Relaxed surfaces of Nd2Zr2O7 (Fd-3m)

Miller indices refer to the conventional cell with roughly a = 10.7 Å. A slab's termination, or an adsorbate's site, needn't be the most stable one. Unless it was free, the lattice is the bulk crystal's, which may come from another functional.

A (331) slab (20 Nd, 70 O and 20 Zr atoms), relaxed in r2SCAN with the first 44 atoms held:
110
Lattice="7.5729 0 0 3.7865 16.5048 0 0 0 27.705" pbc="T T F"
O 1.893 6.96 11.545
Zr 3.786 6.081 11.753
Zr 7.573 6.081 11.753
Nd 5.68 14.333 11.753
Zr 9.466 14.333 11.753
O 5.68 5.202 11.96
O 3.478 13.101 12.36
O 7.881 13.101 12.36
O 1.893 2.596 12.574
O 5.68 2.172 12.674
Nd 3.786 0.869 12.981
Nd 7.573 0.869 12.981
O 4.094 7.747 12.988
O 7.265 7.747 12.988
Zr 5.68 9.121 12.981
Nd 9.466 9.121 12.981
O 4.094 10.495 12.974
O 7.265 10.495 12.974
O 5.68 16.07 13.288
O 9.466 15.647 13.388
O 3.478 5.141 13.603
O 7.881 5.141 13.603
O 5.68 13.041 14.002
Zr 1.893 3.909 14.21
Nd 5.68 3.909 14.21
Zr 3.786 12.161 14.21
Zr 7.573 12.161 14.21
O 9.466 11.282 14.417
O 3.478 2.677 14.816
O 7.881 2.677 14.816
O 5.68 8.676 15.031
O 1.893 8.252 15.131
O 4.094 0.071 15.431
O 7.265 0.071 15.431
Nd 3.786 6.949 15.438
Nd 7.573 6.949 15.438
O 3.478 13.828 15.445
O 7.881 13.828 15.445
Nd 5.68 15.202 15.438
Zr 9.466 15.202 15.438
O 5.68 5.646 15.745
O 1.893 5.222 15.845
O 4.094 11.222 16.06
O 7.265 11.222 16.06
O 1.893 6.464 7.8
O 8.01 14.977 8.002
O 10.92 14.978 8.003
O 3.632 12.332 8.072
O 7.727 12.332 8.073
Zr 9.466 13.385 8.141
Nd 5.681 13.621 8.067
O 5.679 4.118 8.373
Nd 3.622 5.077 8.402
Nd 7.737 5.077 8.402
O 1.893 3.513 8.494
O 3.979 9.389 8.795
O 7.38 9.389 8.795
O 5.68 0.872 9.075
O 5.68 15.826 9.213
Nd 1.893 8.23 9.264
Zr 7.676 16.423 9.325
Zr 11.257 16.423 9.326
Zr 5.679 8.482 9.362
O 4.227 6.891 9.822
O 7.131 6.891 9.822
O 5.68 12.749 10.101
O 9.466 13.034 10.085
Nd 3.779 11.273 10.307
Nd 7.581 11.273 10.307
Nd 5.679 2.984 10.442
O 3.513 1.635 10.495
O 7.845 1.635 10.496
Zr 1.893 2.924 10.506
O 3.438 4.359 10.592
O 7.922 4.36 10.592
O 9.466 10.041 10.807
O 5.679 9.692 10.894
O 7.849 15.524 11.08
O 11.084 15.523 11.081
O 5.68 2.667 16.48
Zr 3.789 1.713 16.779
Zr 7.57 1.713 16.779
Nd 9.466 10.04 16.792
Zr 5.68 10.109 16.809
O 1.893 0.838 16.956
O 4.036 8.745 17.331
O 7.324 8.745 17.331
O 9.466 14.678 17.447
O 5.679 14.425 17.541
O 3.778 6.093 17.683
O 7.581 6.093 17.683
Nd 5.679 4.587 17.758
O 3.393 3.47 17.862
O 7.966 3.47 17.862
Zr 1.893 4.849 17.875
Nd 3.795 13.012 17.888
Nd 7.564 13.012 17.888
O 9.466 11.828 18.131
O 5.68 11.487 18.273
O 4.247 0.696 18.443
O 7.113 0.696 18.443
Zr 3.645 7.612 18.937
Zr 7.714 7.612 18.937
O 9.466 8.754 18.968
Nd 5.679 16.043 19.012
Zr 9.466 15.749 19.072
O 1.893 6.252 19.433
O 5.68 7.476 19.538
O 3.645 14.777 19.588
O 7.714 14.777 19.587

A (211) slab (20 Nd, 70 O and 20 Zr atoms), relaxed in r2SCAN with the first 38 atoms held:
110
Lattice="7.5729 0 0 0 18.5498 0 0 0 26.4506" pbc="T T F"
O 1.893 0.521 11.395
O 1.893 14.434 11.395
O 4.094 2.067 11.954
O 7.265 2.067 11.954
O 4.094 6.705 11.954
O 7.265 6.705 11.954
Zr 0 0 12.132
Zr 3.786 0 12.132
Nd 0 9.275 12.132
Nd 3.786 9.275 12.132
O 0.308 11.845 12.31
O 3.478 11.845 12.31
O 0.308 16.483 12.31
O 3.478 16.483 12.31
O 5.68 4.116 12.87
O 5.68 18.028 12.87
O 1.893 3.865 13.225
Nd 1.893 6.183 13.225
Zr 5.68 6.183 13.225
O 1.893 8.502 13.225
Zr 1.893 15.458 13.225
Nd 5.68 15.458 13.225
O 5.68 8.251 13.581
O 5.68 12.888 13.581
O 0.308 0.521 14.141
O 3.478 0.521 14.141
O 0.308 14.434 14.141
O 3.478 14.434 14.141
Nd 0 3.092 14.318
Nd 3.786 3.092 14.318
Zr 0 12.367 14.318
Zr 3.786 12.367 14.318
O 4.094 5.662 14.496
O 7.265 5.662 14.496
O 4.094 10.299 14.496
O 7.265 10.299 14.496
O 1.893 11.845 15.056
O 1.893 16.483 15.056
O 5.111 1.052 7.719
O 0.16 9.422 7.655
O 3.054 10.354 7.739
O 3.656 5.376 7.83
Nd 3.945 3.243 7.894
Zr 3.899 11.992 7.908
O 5.62 16.158 8.559
O 2.152 2.222 8.735
O 1.6 6.916 8.695
O 5.517 11.504 8.651
Zr 1.649 8.969 8.794
Zr 5.594 18.106 8.832
Nd 5.815 9.012 8.888
O 1.838 16.302 8.924
Nd 1.876 0.042 9.155
O 5.77 6.631 9.292
O 3.3 13.043 9.461
Zr 3.61 6.262 9.61
O 3.617 8.33 9.677
O 0.199 13.017 9.861
O 4.19 3.937 10.021
Zr 0.086 6.259 9.972
Nd 0.034 15.284 9.966
O 7.23 18.285 9.986
O 0.113 8.407 10.076
Nd 3.663 15.45 10.06
O 4.031 18.004 10.056
O 7.229 4.159 10.154
O 1.869 10.324 10.551
O 1.966 5.495 10.811
Nd 1.851 3.228 10.926
Zr 1.796 12.295 10.924
Nd 5.799 12.31 11.021
O 5.672 10.043 11.055
O 5.611 14.663 11.078
Zr 5.731 3.237 11.167
Zr 5.731 9.13 15.283
Nd 5.799 0.056 15.43
O 5.672 2.323 15.395
O 5.611 16.253 15.373
Zr 1.796 0.071 15.526
Nd 1.851 9.139 15.525
O 1.966 6.872 15.64
O 1.869 2.042 15.899
O 7.229 8.207 16.297
O 0.113 3.959 16.375
O 4.19 8.429 16.429
O 4.031 12.912 16.394
Nd 3.663 15.467 16.39
Zr 0.086 6.107 16.478
O 7.23 12.632 16.465
Nd 0.034 15.632 16.484
O 0.199 17.899 16.589
O 3.617 4.036 16.773
Zr 3.61 6.104 16.841
O 3.3 17.873 16.989
O 5.77 5.736 17.158
Nd 1.876 12.324 17.296
O 1.838 14.614 17.526
Nd 5.815 3.355 17.563
Zr 5.594 12.81 17.619
Zr 1.649 3.398 17.657
O 2.152 10.145 17.716
O 5.517 0.863 17.8
O 1.6 5.451 17.756
O 5.62 14.758 17.892
Zr 3.899 0.375 18.543
O 3.656 6.991 18.62
Nd 3.945 9.124 18.556
O 3.054 2.012 18.711
O 5.111 11.314 18.732
O 0.16 2.944 18.795

A (331) slab (20 Nd, 70 O and 20 Zr atoms), relaxed in r2SCAN with the first 43 atoms held:
110
Lattice="7.5729 0 0 3.7865 16.5048 0 0 0 28.2193" pbc="T T F"
Zr 3.786 6.081 11.853
Zr 7.573 6.081 11.853
Nd 5.68 14.333 11.853
Zr 9.466 14.333 11.853
O 5.68 5.202 12.06
O 3.478 13.101 12.459
O 7.881 13.101 12.459
O 1.893 2.596 12.674
O 5.68 2.172 12.774
Nd 3.786 0.869 13.081
Nd 7.573 0.869 13.081
O 4.094 7.747 13.088
O 7.265 7.747 13.088
Zr 5.68 9.121 13.081
Nd 9.466 9.121 13.081
O 4.094 10.495 13.074
O 7.265 10.495 13.074
O 5.68 16.07 13.388
O 9.466 15.647 13.488
O 3.478 5.141 13.703
O 7.881 5.141 13.703
O 5.68 13.041 14.102
Zr 1.893 3.909 14.31
Nd 5.68 3.909 14.31
Zr 3.786 12.161 14.31
Zr 7.573 12.161 14.31
O 9.466 11.282 14.517
O 3.478 2.677 14.916
O 7.881 2.677 14.916
O 5.68 8.676 15.131
O 1.893 8.252 15.231
O 4.094 0.071 15.531
O 7.265 0.071 15.531
Nd 3.786 6.949 15.538
Nd 7.573 6.949 15.538
O 3.478 13.828 15.545
O 7.881 13.828 15.545
Nd 5.68 15.202 15.538
Zr 9.466 15.202 15.538
O 5.68 5.646 15.845
O 1.893 5.222 15.945
O 4.094 11.222 16.16
O 7.265 11.222 16.16
O 5.68 6.941 7.811
O 1.893 6.632 7.975
Nd 3.851 5.508 8.361
Nd 7.508 5.508 8.361
O 1.893 3.657 8.504
O 5.68 4.05 8.547
O 5.68 0.036 8.785
O 3.95 9.593 8.956
O 7.41 9.593 8.956
O 5.68 16.127 8.981
Zr 5.68 8.473 9.204
Nd 9.466 8.397 9.393
Zr 3.803 0.035 9.498
Zr 7.557 0.035 9.498
O 4.178 7.057 10.09
O 7.181 7.057 10.09
Zr 1.893 3.151 10.339
O 9.466 13.096 10.283
O 3.632 1.716 10.428
O 7.728 1.716 10.428
O 5.68 12.657 10.392
Nd 5.68 3.288 10.603
O 3.467 4.427 10.631
O 7.893 4.427 10.631
Nd 3.827 11.296 10.636
Nd 7.532 11.296 10.636
O 5.68 9.583 11.079
O 9.466 10.065 11.062
O 3.617 15.613 11.217
O 7.742 15.613 11.217
O 1.893 6.938 11.675
O 5.68 2.707 16.576
Nd 9.466 10.17 16.573
Zr 5.68 10.064 16.689
Zr 3.817 1.74 16.823
Zr 7.542 1.74 16.823
O 1.893 0.866 17.044
O 4.056 8.803 17.411
O 7.303 8.803 17.411
O 9.466 14.573 17.664
Zr 1.893 4.775 17.83
O 5.68 14.358 17.751
O 3.443 3.474 17.964
O 7.916 3.474 17.964
Nd 5.68 4.708 17.963
O 3.482 6.139 18.006
O 7.878 6.139 18.006
O 5.68 11.328 18.426
O 9.466 11.532 18.43
Nd 3.784 13.074 18.364
Nd 7.575 13.074 18.364
O 4.253 0.743 18.515
O 7.106 0.743 18.515
Zr 3.895 7.853 19.141
Zr 7.464 7.853 19.141
Nd 5.68 16.147 19.087
Zr 9.466 15.857 19.165
O 5.68 6.831 19.437
O 1.893 8.232 19.538
O 3.65 14.94 19.768
O 7.709 14.94 19.768
Nd 9.466 10.579 20.437
Zr 5.68 10.89 20.358
O 4.237 9.318 20.456
O 7.122 9.318 20.456
O 3.929 11.944 20.479
O 7.431 11.944 20.479

A (110) slab (12 Nd, 42 O and 12 Zr atoms), relaxed in r2SCAN with the first 22 atoms held:
66
Lattice="7.5729 0 0 0 10.7098 0 0 0 25.2942" pbc="T T F"
O 0.308 4.016 11.546
O 3.478 4.016 11.546
O 4.094 6.694 11.546
O 7.265 6.694 11.546
Zr 1.893 2.677 11.854
Nd 5.68 2.677 11.854
Nd 1.893 8.032 11.854
Zr 5.68 8.032 11.854
O 0.308 1.339 12.162
O 3.478 1.339 12.162
O 4.094 9.371 12.162
O 7.265 9.371 12.162
Zr 0 0 13.748
Zr 3.786 0 13.748
O 5.68 0.903 13.748
O 1.893 3.581 13.748
O 5.68 4.016 13.748
Nd 0 5.355 13.748
Nd 3.786 5.355 13.748
O 1.893 6.694 13.748
O 5.68 7.129 13.748
O 1.893 9.807 13.748
O 0.132 1.492 7.819
O 3.655 1.492 7.819
O 3.918 9.218 7.819
O 7.441 9.218 7.819
Zr 1.893 2.508 8.163
Nd 5.68 2.791 8.175
Nd 1.893 7.918 8.175
Zr 5.68 8.202 8.163
O 0.477 4.016 8.448
O 3.309 4.016 8.448
O 4.264 6.694 8.448
O 7.095 6.694 8.448
Nd 0 0 9.633
Nd 3.786 0 9.633
Zr 0 5.355 9.844
Zr 3.786 5.355 9.844
O 5.68 1.397 9.934
O 5.68 4.368 9.944
O 1.893 6.342 9.944
O 1.893 9.313 9.934
O 1.893 1.665 9.96
O 5.68 9.045 9.96
O 0.316 1.341 15.357
O 3.47 1.341 15.357
O 4.103 9.369 15.357
O 7.257 9.369 15.357
Nd 5.68 2.49 15.534
Nd 1.893 8.22 15.534
Zr 1.893 2.598 15.784
Zr 5.68 8.112 15.784
O 0.162 3.963 16.115
O 3.625 3.963 16.115
O 3.948 6.747 16.115
O 7.411 6.747 16.115
Nd 0 0 17.36
Nd 3.786 0 17.36
O 5.68 1.329 17.473
O 1.893 1.651 17.536
Zr 0 5.355 17.461
Zr 3.786 5.355 17.461
O 5.68 9.059 17.536
O 1.893 9.381 17.473
O 5.68 5.204 18.154
O 1.893 5.506 18.154

A (111) slab (8 Nd, 28 O and 8 Zr atoms), relaxed in r2SCAN with the first 18 atoms held:
44
Lattice="7.5729 0 0 -3.7865 6.5584 0 0 0 26.3407" pbc="T T F"
O 1.893 0.737 11.355
O -0.308 4.55 11.355
O 4.094 4.55 11.355
Zr 0 0 11.876
Zr 3.786 0 11.876
Zr -1.893 3.279 11.876
Nd 1.893 3.279 11.876
O -0.308 2.008 12.397
O 4.094 2.008 12.397
O 1.893 5.821 12.397
O -1.893 3.635 13.943
O -3.478 6.381 13.943
O -0.308 6.381 13.943
O 1.893 3.279 14.195
Nd 0 2.186 14.968
Nd 3.786 2.186 14.968
Zr -1.893 5.465 14.968
Nd 1.893 5.465 14.968
O -0.172 2.087 7.947
O 3.959 2.087 7.947
O 1.893 5.664 7.947
O -1.893 5.465 8.24
Zr 5.68 1.093 8.594
Nd 1.893 1.104 8.794
Nd 0.01 4.367 8.794
Nd 3.777 4.367 8.794
O 1.893 3.279 9.718
O 4.197 0.237 9.967
O 7.162 0.237 9.967
O 5.68 2.805 9.967
O 1.893 0.806 16.087
O 5.68 1.093 16.083
O -0.249 4.516 16.087
O 4.035 4.516 16.087
O 0.364 2.396 18.024
O 3.423 2.396 18.024
O 1.893 5.045 18.024
Zr 1.893 1.004 18.056
Zr -0.077 4.417 18.056
Zr 3.863 4.417 18.056
Nd 5.68 1.093 18.303
O -1.893 3.679 18.722
O -3.44 6.358 18.722
O -0.346 6.358 18.722
